Relaxed structures from a DFT study of W at the coincidence interface of Mo(110) with Ti-terminated TiN(111)

They can include metastable forms and reference structures, such as a clean host or a free molecule. Learned potentials proposed many of the starting structures, and made any amorphous part.

A periodic cell (Mo83N39Ti52W), relaxed in r2SCAN with the first 40 atoms held:
175
Lattice="7.2762 2.5725 0 -1.819 12.8626 0 1.4082 1.3979 23.1221" pbc="T T T"
N 3.259 3.461 18.85
N 6.189 3.461 18.849
N 0.016 13.747 18.849
N 1.681 6.017 18.855
N 4.643 6.024 18.851
N 7.595 6.029 18.851
N 3.031 8.578 18.867
N 5.992 8.583 18.862
N 7.358 11.148 18.868
N 1.496 11.155 18.86
N 4.421 11.15 18.865
N 2.935 13.741 18.851
N 5.852 13.734 18.855
Ti 1.846 2.611 20.042
Ti 4.768 2.605 20.049
Ti 3.209 5.189 20.025
Ti 6.176 5.189 20.032
Ti 1.546 7.737 20.031
Ti 4.521 7.745 20.024
Ti 7.502 7.755 20.022
Ti 2.92 10.304 20.05
Ti 5.861 10.306 20.041
Ti -0.001 10.304 20.053
Ti 1.472 12.885 20.053
Ti 4.369 12.88 20.054
Ti 5.852 15.462 20.052
Mo 3.229 3.897 22.427
Mo 5.931 3.897 22.409
Mo 2.426 6.517 22.389
Mo 5.132 6.501 22.402
Mo 7.82 6.482 22.423
Mo 1.534 9.121 22.399
Mo 4.26 9.118 22.399
Mo 6.982 9.105 22.392
Mo 0.562 11.66 22.371
Mo 3.323 11.675 22.378
Mo 6.073 11.687 22.39
Mo -0.437 14.193 22.389
Mo 2.311 14.204 22.375
Mo 5.072 14.217 22.37
Mo 0.953 1.243 1.495
Mo 0.054 3.822 1.524
Mo 2.774 3.82 1.518
Mo 5.499 3.818 1.506
Mo 1.893 6.395 1.508
Mo 4.613 6.395 1.521
Mo 0.978 8.974 1.472
Mo 3.713 8.972 1.48
Mo 6.444 8.969 1.493
Mo 0.05 11.543 1.467
Mo 2.784 11.546 1.465
Mo 5.519 11.548 1.467
Mo 1.863 14.107 1.484
Mo 4.594 14.11 1.474
Mo 1.876 2.534 3.724
Mo 4.601 2.536 3.719
Mo 0.966 5.109 3.723
Mo 3.697 5.108 3.728
Mo 6.426 5.106 3.727
Mo 0.058 7.684 3.708
Mo 2.785 7.684 3.713
Mo 5.512 7.683 3.72
Mo -0.851 10.255 3.697
Mo 1.879 10.255 3.699
Mo 4.608 10.255 3.704
Mo 0.962 12.828 3.705
Mo 3.694 12.828 3.699
Mo 5.508 15.399 3.712
Mo 1.876 6.397 5.949
Mo 0.966 8.972 5.933
Mo 3.696 8.969 5.938
Mo 6.426 8.968 5.945
Mo 0.058 11.545 5.939
Mo 2.784 11.546 5.934
Mo 5.511 11.545 5.932
Mo 4.609 14.116 5.945
Mo 0.97 1.25 5.958
Mo 0.053 3.823 5.959
Mo 2.782 3.825 5.965
Mo 5.514 3.825 5.963
Mo 4.602 6.396 5.954
Mo 1.882 14.115 5.952
Mo 0.041 7.688 8.146
Mo -0.839 10.262 8.148
Mo 1.883 10.258 8.138
Mo 4.598 10.258 8.137
Mo 1.882 2.534 8.195
Mo 4.616 2.54 8.191
W 0.951 5.107 8.186
Mo 3.688 5.105 8.192
Mo 6.425 5.107 8.195
Mo 2.763 7.683 8.162
Mo 5.493 7.682 8.174
Mo 0.981 12.836 8.171
Mo 3.71 12.835 8.161
Mo 5.526 15.407 8.182
Mo 1.02 1.269 10.411
Mo 2.765 3.816 10.409
Mo 5.531 3.829 10.413
Mo 1.805 6.361 10.387
Mo 4.539 6.362 10.391
Mo 7.283 6.371 10.403
Mo 6.361 8.934 10.384
Mo 0.921 8.968 10.392
Mo 3.638 8.951 10.393
Mo 0.127 11.582 10.364
Mo 2.818 11.574 10.357
Mo 5.501 11.556 10.374
Mo 1.955 14.144 10.401
Mo 4.691 14.152 10.383
Ti 1.81 2.597 12.729
Ti 4.706 2.594 12.729
Ti 0.35 5.178 12.735
Ti 3.277 5.177 12.73
Ti 6.187 5.174 12.729
Ti 4.678 7.749 12.744
Ti 1.423 12.874 12.736
Ti 4.359 12.868 12.746
Ti 5.786 15.451 12.731
Ti 1.711 7.745 12.756
Ti 0.043 10.293 12.756
Ti 3.022 10.297 12.76
Ti 6.008 10.306 12.759
N 3.258 1.736 13.932
N 1.778 4.327 13.919
N 4.699 4.321 13.924
N 7.617 4.314 13.928
N 0.23 6.902 13.914
N 3.184 6.905 13.913
N 6.125 6.904 13.915
N 1.576 9.462 13.928
N 4.542 9.468 13.92
N 0.01 12.02 13.933
N 2.946 12.022 13.932
N 5.894 12.027 13.931
N 4.359 14.594 13.933
Ti 3.224 3.462 15.129
Ti 6.15 3.457 15.127
Ti 1.704 6.044 15.133
Ti 4.641 6.043 15.131
Ti 7.573 6.039 15.13
Ti 0.14 8.605 15.139
Ti 3.091 8.611 15.139
Ti 6.039 8.616 15.135
Ti 1.516 11.169 15.133
Ti 4.464 11.172 15.136
Ti -0.019 13.742 15.127
Ti 2.912 13.739 15.127
Ti 5.848 13.739 15.129
N 1.793 2.598 16.386
N 4.721 2.596 16.389
N 3.2 5.17 16.383
N 6.137 5.17 16.383
N 1.631 7.74 16.392
N 4.583 7.741 16.387
N 7.532 7.741 16.384
N 0.067 10.311 16.399
N 3.009 10.312 16.398
N 5.957 10.312 16.396
N 1.478 12.884 16.395
N 4.408 12.883 16.398
N 5.827 15.457 16.392
Ti 1.749 4.311 17.648
Ti 3.123 6.873 17.642
Ti 6.075 6.879 17.643
Ti 1.563 9.437 17.649
Ti 4.503 9.437 17.647
Ti 7.449 9.44 17.644
Ti 4.694 4.313 17.652
Ti 7.632 4.314 17.655
Ti 0.048 12.02 17.654
Ti 2.975 12.016 17.652
Ti 5.905 12.012 17.651
Ti 1.47 14.602 17.655
Ti 4.398 14.598 17.655

A periodic cell (Mo83N39Ti52W), relaxed in r2SCAN with the first 40 atoms held:
175
Lattice="7.2762 2.5725 0 -1.819 12.8626 0 1.4082 1.3979 23.1221" pbc="T T T"
N 3.259 3.461 18.85
N 6.189 3.461 18.849
N 0.016 13.747 18.849
N 1.681 6.017 18.855
N 4.643 6.024 18.851
N 7.595 6.029 18.851
N 3.031 8.578 18.867
N 5.992 8.583 18.862
N 7.358 11.148 18.868
N 1.496 11.155 18.86
N 4.421 11.15 18.865
N 2.935 13.741 18.851
N 5.852 13.734 18.855
Ti 1.846 2.611 20.042
Ti 4.768 2.605 20.049
Ti 3.209 5.189 20.025
Ti 6.176 5.189 20.032
Ti 1.546 7.737 20.031
Ti 4.521 7.745 20.024
Ti 7.502 7.755 20.022
Ti 2.92 10.304 20.05
Ti 5.861 10.306 20.041
Ti -0.001 10.304 20.053
Ti 1.472 12.885 20.053
Ti 4.369 12.88 20.054
Ti 5.852 15.462 20.052
Mo 3.229 3.897 22.427
Mo 5.931 3.897 22.409
Mo 2.426 6.517 22.389
Mo 5.132 6.501 22.402
Mo 7.82 6.482 22.423
Mo 1.534 9.121 22.399
Mo 4.26 9.118 22.399
Mo 6.982 9.105 22.392
Mo 0.562 11.66 22.371
Mo 3.323 11.675 22.378
Mo 6.073 11.687 22.39
Mo -0.437 14.193 22.389
Mo 2.311 14.204 22.375
Mo 5.072 14.217 22.37
Mo 0.952 1.242 1.495
Mo 0.054 3.821 1.524
Mo 2.773 3.82 1.517
Mo 5.498 3.817 1.506
Mo 1.892 6.394 1.509
Mo 4.613 6.394 1.521
Mo 0.978 8.974 1.472
Mo 3.712 8.971 1.481
Mo 6.443 8.968 1.493
Mo 0.049 11.542 1.467
Mo 2.783 11.546 1.465
Mo 5.519 11.547 1.468
Mo 1.863 14.106 1.484
Mo 4.593 14.11 1.473
Mo 1.875 2.534 3.724
Mo 4.6 2.535 3.718
Mo 0.965 5.109 3.724
Mo 3.696 5.107 3.728
Mo 6.425 5.106 3.728
Mo 0.057 7.683 3.709
Mo 2.783 7.683 3.714
Mo 5.511 7.682 3.72
Mo -0.852 10.254 3.697
Mo 1.878 10.254 3.7
Mo 4.606 10.255 3.703
Mo 0.961 12.827 3.705
Mo 3.692 12.827 3.7
Mo 5.507 15.398 3.712
Mo 1.873 6.394 5.949
Mo 0.963 8.97 5.934
Mo 3.694 8.968 5.937
Mo 6.423 8.967 5.944
Mo 0.056 11.543 5.939
Mo 2.781 11.545 5.934
Mo 5.509 11.544 5.933
Mo 4.608 14.115 5.945
Mo 0.968 1.251 5.958
Mo 0.051 3.823 5.961
Mo 2.781 3.824 5.963
Mo 5.513 3.823 5.963
Mo 4.6 6.395 5.955
Mo 1.88 14.114 5.952
Mo 0.039 7.683 8.146
Mo -0.842 10.258 8.148
Mo 1.88 10.256 8.14
Mo 4.596 10.256 8.137
Mo 1.879 2.535 8.194
Mo 4.612 2.539 8.19
Mo 0.95 5.105 8.185
Mo 3.685 5.102 8.19
Mo 6.421 5.104 8.195
Mo 2.762 7.681 8.159
Mo 5.491 7.681 8.177
Mo 0.977 12.835 8.171
Mo 3.707 12.835 8.159
Mo 5.524 15.405 8.181
Mo 1.018 1.27 10.41
Mo 2.767 3.814 10.41
Mo 5.532 3.827 10.412
Mo 1.809 6.358 10.384
Mo 4.539 6.36 10.39
Mo 7.286 6.371 10.401
W 3.633 8.947 10.392
Mo 6.359 8.935 10.386
Mo 0.915 8.965 10.391
Mo 5.489 11.548 10.376
Mo 0.12 11.581 10.363
Mo 2.81 11.571 10.358
Mo 1.951 14.146 10.4
Mo 4.686 14.15 10.383
Ti 1.81 2.598 12.729
Ti 4.706 2.593 12.729
Ti 0.349 5.178 12.734
Ti 3.276 5.177 12.73
Ti 6.187 5.175 12.729
Ti 1.714 7.745 12.75
Ti 4.676 7.751 12.744
Ti 1.423 12.874 12.737
Ti 4.36 12.868 12.747
Ti 5.786 15.451 12.731
Ti 0.044 10.293 12.755
Ti 3.024 10.296 12.761
Ti 6.008 10.305 12.76
N 3.258 1.736 13.931
N 1.778 4.327 13.918
N 4.699 4.321 13.924
N 7.617 4.314 13.928
N 0.231 6.903 13.913
N 3.184 6.905 13.912
N 6.125 6.904 13.914
N 1.577 9.461 13.927
N 4.543 9.469 13.924
N 0.011 12.02 13.932
N 2.947 12.023 13.932
N 5.895 12.027 13.931
N 4.36 14.594 13.933
Ti 3.225 3.462 15.129
Ti 6.15 3.458 15.127
Ti 1.704 6.044 15.133
Ti 4.642 6.043 15.13
Ti 7.573 6.039 15.13
Ti 0.141 8.605 15.139
Ti 3.092 8.611 15.139
Ti 6.039 8.615 15.136
Ti 1.516 11.169 15.132
Ti 4.465 11.173 15.137
Ti -0.018 13.743 15.127
Ti 2.912 13.74 15.127
Ti 5.85 13.739 15.129
N 1.793 2.598 16.386
N 4.721 2.597 16.389
N 3.2 5.17 16.382
N 6.138 5.17 16.383
N 1.632 7.74 16.391
N 4.583 7.741 16.387
N 7.532 7.742 16.383
N 0.068 10.311 16.399
N 3.01 10.312 16.398
N 5.957 10.312 16.395
N 1.478 12.884 16.395
N 4.408 12.883 16.398
N 5.827 15.458 16.392
Ti 1.749 4.311 17.648
Ti 3.123 6.873 17.642
Ti 6.075 6.879 17.644
Ti 1.563 9.437 17.649
Ti 4.503 9.437 17.647
Ti 7.449 9.441 17.644
Ti 4.694 4.314 17.652
Ti 7.633 4.314 17.655
Ti 0.048 12.02 17.653
Ti 2.975 12.016 17.652
Ti 5.905 12.012 17.651
Ti 1.47 14.603 17.656
Ti 4.398 14.598 17.654

A periodic cell (Mo83N39Ti52W), relaxed in r2SCAN with the first 40 atoms held:
175
Lattice="7.2762 2.5725 0 -1.819 12.8626 0 1.4082 1.3979 23.1221" pbc="T T T"
N 3.259 3.461 18.85
N 6.189 3.461 18.849
N 0.016 13.747 18.849
N 1.681 6.017 18.855
N 4.643 6.024 18.851
N 7.595 6.029 18.851
N 3.031 8.578 18.867
N 5.992 8.583 18.862
N 7.358 11.148 18.868
N 1.496 11.155 18.86
N 4.421 11.15 18.865
N 2.935 13.741 18.851
N 5.852 13.734 18.855
Ti 1.846 2.611 20.042
Ti 4.768 2.605 20.049
Ti 3.209 5.189 20.025
Ti 6.176 5.189 20.032
Ti 1.546 7.737 20.031
Ti 4.521 7.745 20.024
Ti 7.502 7.755 20.022
Ti 2.92 10.304 20.05
Ti 5.861 10.306 20.041
Ti -0.001 10.304 20.053
Ti 1.472 12.885 20.053
Ti 4.369 12.88 20.054
Ti 5.852 15.462 20.052
Mo 3.229 3.897 22.427
Mo 5.931 3.897 22.409
Mo 2.426 6.517 22.389
Mo 5.132 6.501 22.402
Mo 7.82 6.482 22.423
Mo 1.534 9.121 22.399
Mo 4.26 9.118 22.399
Mo 6.982 9.105 22.392
Mo 0.562 11.66 22.371
Mo 3.323 11.675 22.378
Mo 6.073 11.687 22.39
Mo -0.437 14.193 22.389
Mo 2.311 14.204 22.375
Mo 5.072 14.217 22.37
Mo 0.953 1.244 1.495
Mo 0.055 3.823 1.524
Mo 2.775 3.821 1.518
Mo 5.5 3.819 1.505
Mo 1.894 6.395 1.508
Mo 4.614 6.396 1.521
Mo 0.979 8.975 1.472
Mo 3.713 8.972 1.481
Mo 6.444 8.969 1.493
Mo 0.05 11.544 1.467
Mo 2.784 11.547 1.465
Mo 5.52 11.548 1.467
Mo 1.864 14.107 1.484
Mo 4.594 14.111 1.474
Mo 1.878 2.536 3.724
Mo 4.602 2.537 3.718
Mo 0.968 5.111 3.725
Mo 3.698 5.109 3.728
Mo 6.427 5.108 3.728
Mo 0.059 7.685 3.708
Mo 2.786 7.685 3.714
Mo 5.513 7.685 3.72
Mo -0.849 10.257 3.697
Mo 1.88 10.257 3.699
Mo 4.609 10.257 3.703
Mo 0.963 12.829 3.705
Mo 3.695 12.829 3.699
Mo 5.509 15.401 3.712
Mo 1.877 6.399 5.95
Mo 0.967 8.973 5.934
Mo 3.698 8.972 5.938
Mo 6.426 8.971 5.945
Mo 0.059 11.547 5.938
Mo 2.785 11.548 5.932
Mo 5.514 11.547 5.932
Mo 4.611 14.119 5.944
Mo 0.972 1.254 5.959
Mo 0.055 3.827 5.96
Mo 2.784 3.827 5.963
Mo 5.516 3.827 5.962
Mo 4.604 6.399 5.955
Mo 1.884 14.118 5.951
Mo 0.045 7.688 8.146
Mo -0.836 10.263 8.147
Mo 1.884 10.261 8.136
Mo 4.601 10.261 8.139
Mo 1.883 2.539 8.194
Mo 4.617 2.545 8.188
Mo 0.954 5.11 8.185
Mo 3.689 5.108 8.191
Mo 6.425 5.109 8.195
Mo 2.769 7.686 8.161
Mo 5.498 7.685 8.176
Mo 0.983 12.84 8.171
Mo 3.713 12.841 8.156
Mo 5.528 15.41 8.181
Mo 1.019 1.273 10.41
Mo 2.768 3.818 10.409
Mo 5.533 3.831 10.412
Mo 1.81 6.361 10.384
Mo 4.544 6.362 10.39
Mo 7.288 6.375 10.401
Mo 6.364 8.939 10.386
Mo 0.931 8.974 10.392
Mo 3.641 8.955 10.393
Mo 0.124 11.583 10.364
W 2.818 11.578 10.357
Mo 5.507 11.557 10.374
Mo 1.955 14.148 10.4
Mo 4.688 14.153 10.382
Ti 1.81 2.598 12.729
Ti 4.706 2.594 12.731
Ti 0.349 5.177 12.735
Ti 3.276 5.178 12.729
Ti 6.187 5.174 12.728
Ti 4.677 7.747 12.745
Ti 1.426 12.87 12.733
Ti 4.353 12.866 12.741
Ti 5.786 15.45 12.73
Ti 1.708 7.743 12.754
Ti 0.041 10.291 12.757
Ti 3.021 10.296 12.764
Ti 6.006 10.305 12.761
N 3.258 1.735 13.931
N 1.777 4.327 13.918
N 4.699 4.321 13.923
N 7.617 4.314 13.927
N 0.228 6.901 13.915
N 3.183 6.905 13.913
N 6.124 6.904 13.914
N 1.574 9.461 13.929
N 4.542 9.467 13.922
N 0.01 12.019 13.932
N 2.946 12.021 13.937
N 5.892 12.027 13.931
N 4.359 14.592 13.931
Ti 3.224 3.462 15.129
Ti 6.15 3.457 15.127
Ti 1.704 6.043 15.133
Ti 4.641 6.042 15.131
Ti 7.572 6.038 15.13
Ti 0.14 8.604 15.14
Ti 3.09 8.611 15.138
Ti 6.038 8.614 15.136
Ti 1.514 11.168 15.134
Ti 4.465 11.172 15.138
Ti -0.019 13.741 15.125
Ti 2.912 13.739 15.126
Ti 5.847 13.739 15.128
N 1.793 2.597 16.385
N 4.721 2.596 16.388
N 3.199 5.169 16.383
N 6.137 5.17 16.383
N 1.631 7.74 16.392
N 4.582 7.74 16.387
N 7.532 7.741 16.384
N 0.066 10.311 16.399
N 3.009 10.312 16.399
N 5.956 10.312 16.396
N 1.477 12.884 16.395
N 4.407 12.883 16.398
N 5.827 15.457 16.391
Ti 1.748 4.311 17.648
Ti 3.123 6.873 17.642
Ti 6.075 6.878 17.644
Ti 1.563 9.437 17.65
Ti 4.503 9.437 17.647
Ti 7.449 9.44 17.644
Ti 4.693 4.313 17.651
Ti 7.632 4.314 17.654
Ti 0.047 12.02 17.654
Ti 2.974 12.016 17.652
Ti 5.904 12.012 17.651
Ti 1.47 14.602 17.655
Ti 4.398 14.598 17.655

A periodic cell (Mo83N39Ti52W), relaxed in r2SCAN with the first 40 atoms held:
175
Lattice="7.2762 2.5725 0 -1.819 12.8626 0 1.4082 1.3979 23.1221" pbc="T T T"
N 3.259 3.461 18.85
N 6.189 3.461 18.849
N 0.016 13.747 18.849
N 1.681 6.017 18.855
N 4.643 6.024 18.851
N 7.595 6.029 18.851
N 3.031 8.578 18.867
N 5.992 8.583 18.862
N 7.358 11.148 18.868
N 1.496 11.155 18.86
N 4.421 11.15 18.865
N 2.935 13.741 18.851
N 5.852 13.734 18.855
Ti 1.846 2.611 20.042
Ti 4.768 2.605 20.049
Ti 3.209 5.189 20.025
Ti 6.176 5.189 20.032
Ti 1.546 7.737 20.031
Ti 4.521 7.745 20.024
Ti 7.502 7.755 20.022
Ti 2.92 10.304 20.05
Ti 5.861 10.306 20.041
Ti -0.001 10.304 20.053
Ti 1.472 12.885 20.053
Ti 4.369 12.88 20.054
Ti 5.852 15.462 20.052
Mo 3.229 3.897 22.427
Mo 5.931 3.897 22.409
Mo 2.426 6.517 22.389
Mo 5.132 6.501 22.402
Mo 7.82 6.482 22.423
Mo 1.534 9.121 22.399
Mo 4.26 9.118 22.399
Mo 6.982 9.105 22.392
Mo 0.562 11.66 22.371
Mo 3.323 11.675 22.378
Mo 6.073 11.687 22.39
Mo -0.437 14.193 22.389
Mo 2.311 14.204 22.375
Mo 5.072 14.217 22.37
Mo 0.953 1.242 1.495
Mo 0.055 3.821 1.524
Mo 2.775 3.82 1.517
Mo 5.5 3.817 1.506
Mo 1.893 6.394 1.509
Mo 4.613 6.394 1.521
Mo 0.979 8.974 1.472
Mo 3.713 8.971 1.481
Mo 6.444 8.968 1.493
Mo 0.05 11.542 1.468
Mo 2.784 11.546 1.465
Mo 5.52 11.547 1.468
Mo 1.864 14.106 1.484
Mo 4.594 14.11 1.474
Mo 1.878 2.533 3.724
Mo 4.602 2.534 3.718
Mo 0.967 5.108 3.724
Mo 3.698 5.106 3.728
Mo 6.427 5.105 3.727
Mo 0.059 7.682 3.708
Mo 2.785 7.683 3.714
Mo 5.513 7.682 3.72
Mo -0.85 10.254 3.697
Mo 1.88 10.254 3.7
Mo 4.608 10.255 3.703
Mo 0.963 12.826 3.705
Mo 3.694 12.826 3.7
Mo 5.509 15.398 3.712
Mo 1.877 6.394 5.948
Mo 0.966 8.969 5.934
Mo 3.698 8.967 5.939
Mo 6.426 8.967 5.943
Mo 0.059 11.543 5.939
Mo 2.785 11.544 5.934
Mo 5.513 11.543 5.934
Mo 4.611 14.114 5.945
Mo 0.971 1.25 5.958
Mo 0.054 3.822 5.959
Mo 2.784 3.822 5.962
Mo 5.515 3.823 5.963
Mo 4.603 6.394 5.954
Mo 1.883 14.113 5.952
Mo 0.046 7.682 8.149
Mo -0.838 10.258 8.149
Mo 1.883 10.257 8.137
Mo 4.601 10.255 8.137
Mo 1.883 2.532 8.193
Mo 4.617 2.538 8.19
Mo 0.952 5.102 8.18
Mo 3.688 5.103 8.193
Mo 6.424 5.103 8.194
Mo 2.767 7.681 8.16
Mo 5.496 7.679 8.174
Mo 0.982 12.834 8.171
Mo 3.712 12.833 8.16
Mo 5.528 15.405 8.181
Mo 1.022 1.269 10.41
Mo 2.77 3.811 10.409
Mo 5.536 3.828 10.412
W 1.81 6.353 10.384
Mo 4.545 6.361 10.391
Mo 7.291 6.372 10.4
Mo 3.633 8.942 10.394
Mo 6.361 8.936 10.387
Mo 0.924 8.961 10.392
Mo 0.128 11.582 10.363
Mo 2.819 11.571 10.357
Mo 5.5 11.553 10.374
Mo 1.958 14.142 10.4
Mo 4.693 14.151 10.383
Ti 1.81 2.598 12.73
Ti 4.706 2.595 12.729
Ti 0.351 5.179 12.731
Ti 3.273 5.182 12.726
Ti 6.186 5.176 12.728
Ti 4.677 7.75 12.746
Ti 1.423 12.874 12.736
Ti 4.358 12.869 12.746
Ti 5.786 15.452 12.731
Ti 1.708 7.745 12.758
Ti 0.041 10.294 12.756
Ti 3.021 10.297 12.759
Ti 6.005 10.308 12.762
N 3.257 1.737 13.931
N 1.777 4.329 13.918
N 4.697 4.323 13.922
N 7.616 4.315 13.928
N 0.229 6.902 13.915
N 3.182 6.907 13.914
N 6.124 6.906 13.914
N 1.575 9.464 13.929
N 4.54 9.469 13.921
N 0.01 12.021 13.933
N 2.946 12.023 13.932
N 5.893 12.029 13.931
N 4.359 14.595 13.933
Ti 3.224 3.463 15.128
Ti 6.15 3.458 15.127
Ti 1.704 6.044 15.133
Ti 4.641 6.043 15.131
Ti 7.571 6.04 15.129
Ti 0.139 8.606 15.14
Ti 3.091 8.613 15.14
Ti 6.038 8.616 15.136
Ti 1.515 11.169 15.133
Ti 4.464 11.173 15.137
Ti -0.019 13.744 15.126
Ti 2.911 13.741 15.127
Ti 5.848 13.74 15.129
N 1.793 2.598 16.385
N 4.72 2.597 16.388
N 3.199 5.17 16.382
N 6.137 5.171 16.383
N 1.631 7.741 16.392
N 4.582 7.741 16.386
N 7.531 7.742 16.384
N 0.067 10.312 16.399
N 3.009 10.313 16.399
N 5.956 10.313 16.396
N 1.477 12.885 16.395
N 4.407 12.884 16.398
N 5.827 15.458 16.392
Ti 1.748 4.311 17.648
Ti 3.123 6.874 17.642
Ti 6.075 6.879 17.643
Ti 1.563 9.437 17.649
Ti 4.503 9.437 17.647
Ti 7.449 9.441 17.644
Ti 4.693 4.314 17.651
Ti 7.632 4.314 17.654
Ti 0.048 12.021 17.654
Ti 2.974 12.016 17.652
Ti 5.904 12.012 17.651
Ti 1.47 14.603 17.656
Ti 4.398 14.598 17.655

A periodic cell (Mo83N39Ti52W), relaxed in r2SCAN with the first 40 atoms held:
175
Lattice="7.2762 2.5725 0 -1.819 12.8626 0 1.4082 1.3979 23.1221" pbc="T T T"
N 3.259 3.461 18.85
N 6.189 3.461 18.849
N 0.016 13.747 18.849
N 1.681 6.017 18.855
N 4.643 6.024 18.851
N 7.595 6.029 18.851
N 3.031 8.578 18.867
N 5.992 8.583 18.862
N 7.358 11.148 18.868
N 1.496 11.155 18.86
N 4.421 11.15 18.865
N 2.935 13.741 18.851
N 5.852 13.734 18.855
Ti 1.846 2.611 20.042
Ti 4.768 2.605 20.049
Ti 3.209 5.189 20.025
Ti 6.176 5.189 20.032
Ti 1.546 7.737 20.031
Ti 4.521 7.745 20.024
Ti 7.502 7.755 20.022
Ti 2.92 10.304 20.05
Ti 5.861 10.306 20.041
Ti -0.001 10.304 20.053
Ti 1.472 12.885 20.053
Ti 4.369 12.88 20.054
Ti 5.852 15.462 20.052
Mo 3.229 3.897 22.427
Mo 5.931 3.897 22.409
Mo 2.426 6.517 22.389
Mo 5.132 6.501 22.402
Mo 7.82 6.482 22.423
Mo 1.534 9.121 22.399
Mo 4.26 9.118 22.399
Mo 6.982 9.105 22.392
Mo 0.562 11.66 22.371
Mo 3.323 11.675 22.378
Mo 6.073 11.687 22.39
Mo -0.437 14.193 22.389
Mo 2.311 14.204 22.375
Mo 5.072 14.217 22.37
Mo 0.953 1.244 1.495
Mo 0.055 3.823 1.524
Mo 2.775 3.821 1.517
Mo 5.5 3.819 1.506
Mo 1.894 6.396 1.509
Mo 4.614 6.396 1.521
Mo 0.979 8.975 1.472
Mo 3.713 8.972 1.481
Mo 6.444 8.969 1.493
Mo 0.05 11.543 1.467
Mo 2.784 11.547 1.465
Mo 5.52 11.549 1.467
Mo 1.864 14.107 1.484
Mo 4.594 14.111 1.473
Mo 1.877 2.536 3.724
Mo 4.602 2.538 3.718
Mo 0.967 5.111 3.724
Mo 3.698 5.109 3.728
Mo 6.427 5.109 3.728
Mo 0.059 7.685 3.708
Mo 2.785 7.685 3.714
Mo 5.513 7.685 3.72
Mo -0.85 10.257 3.697
Mo 1.881 10.257 3.699
Mo 4.609 10.257 3.703
Mo 0.963 12.829 3.704
Mo 3.695 12.829 3.699
Mo 5.509 15.401 3.712
Mo 1.878 6.399 5.95
Mo 0.968 8.973 5.934
Mo 3.698 8.972 5.939
Mo 6.427 8.971 5.944
Mo 0.06 11.547 5.937
Mo 2.785 11.548 5.933
Mo 5.513 11.547 5.932
Mo 4.611 14.119 5.944
Mo 0.972 1.255 5.957
Mo 0.055 3.827 5.96
Mo 2.785 3.828 5.962
Mo 5.516 3.827 5.963
Mo 4.604 6.399 5.955
Mo 1.884 14.119 5.95
Mo 0.045 7.687 8.146
Mo -0.837 10.264 8.146
Mo 1.883 10.262 8.14
Mo 4.603 10.26 8.137
Mo 1.884 2.541 8.193
Mo 4.617 2.544 8.19
Mo 0.954 5.11 8.185
Mo 3.689 5.108 8.191
Mo 6.425 5.109 8.194
Mo 2.769 7.687 8.162
Mo 5.497 7.685 8.175
Mo 0.984 12.843 8.166
Mo 3.713 12.838 8.159
Mo 5.529 15.41 8.182
Mo 1.019 1.275 10.409
Mo 2.769 3.817 10.409
Mo 5.532 3.832 10.412
Mo 1.811 6.359 10.383
Mo 4.543 6.364 10.39
Mo 7.287 6.376 10.401
Mo 6.362 8.939 10.386
Mo 0.926 8.97 10.391
Mo 3.643 8.953 10.393
W 0.127 11.586 10.361
Mo 2.821 11.574 10.358
Mo 5.51 11.563 10.374
Mo 1.953 14.145 10.4
Mo 4.689 14.153 10.384
Ti 1.81 2.598 12.73
Ti 4.705 2.592 12.729
Ti 0.348 5.178 12.735
Ti 3.276 5.177 12.73
Ti 6.187 5.174 12.728
Ti 4.676 7.748 12.744
Ti 1.418 12.871 12.733
Ti 4.357 12.867 12.748
Ti 5.789 15.448 12.728
Ti 1.709 7.743 12.756
Ti 0.042 10.292 12.761
Ti 3.022 10.295 12.762
Ti 6.005 10.306 12.759
N 3.257 1.735 13.93
N 1.777 4.327 13.918
N 4.699 4.321 13.922
N 7.616 4.313 13.927
N 0.228 6.902 13.914
N 3.183 6.904 13.912
N 6.124 6.904 13.914
N 1.576 9.46 13.929
N 4.54 9.467 13.921
N 0.01 12.018 13.937
N 2.945 12.022 13.931
N 5.892 12.026 13.932
N 4.359 14.593 13.931
Ti 3.224 3.462 15.129
Ti 6.15 3.456 15.126
Ti 1.704 6.043 15.133
Ti 4.64 6.042 15.131
Ti 7.572 6.039 15.129
Ti 0.138 8.605 15.14
Ti 3.09 8.61 15.139
Ti 6.037 8.615 15.135
Ti 1.516 11.168 15.134
Ti 4.463 11.172 15.137
Ti -0.019 13.742 15.126
Ti 2.91 13.739 15.126
Ti 5.847 13.739 15.13
N 1.793 2.597 16.385
N 4.72 2.596 16.388
N 3.199 5.169 16.383
N 6.137 5.17 16.383
N 1.631 7.74 16.392
N 4.582 7.74 16.387
N 7.531 7.741 16.383
N 0.067 10.311 16.399
N 3.009 10.311 16.399
N 5.956 10.312 16.396
N 1.477 12.884 16.395
N 4.407 12.883 16.398
N 5.827 15.457 16.392
Ti 1.748 4.311 17.648
Ti 3.123 6.873 17.642
Ti 6.075 6.879 17.644
Ti 1.563 9.437 17.649
Ti 4.503 9.437 17.647
Ti 7.449 9.44 17.644
Ti 4.693 4.313 17.651
Ti 7.632 4.314 17.654
Ti 0.048 12.02 17.653
Ti 2.974 12.016 17.652
Ti 5.904 12.012 17.651
Ti 1.47 14.602 17.656
Ti 4.398 14.598 17.655
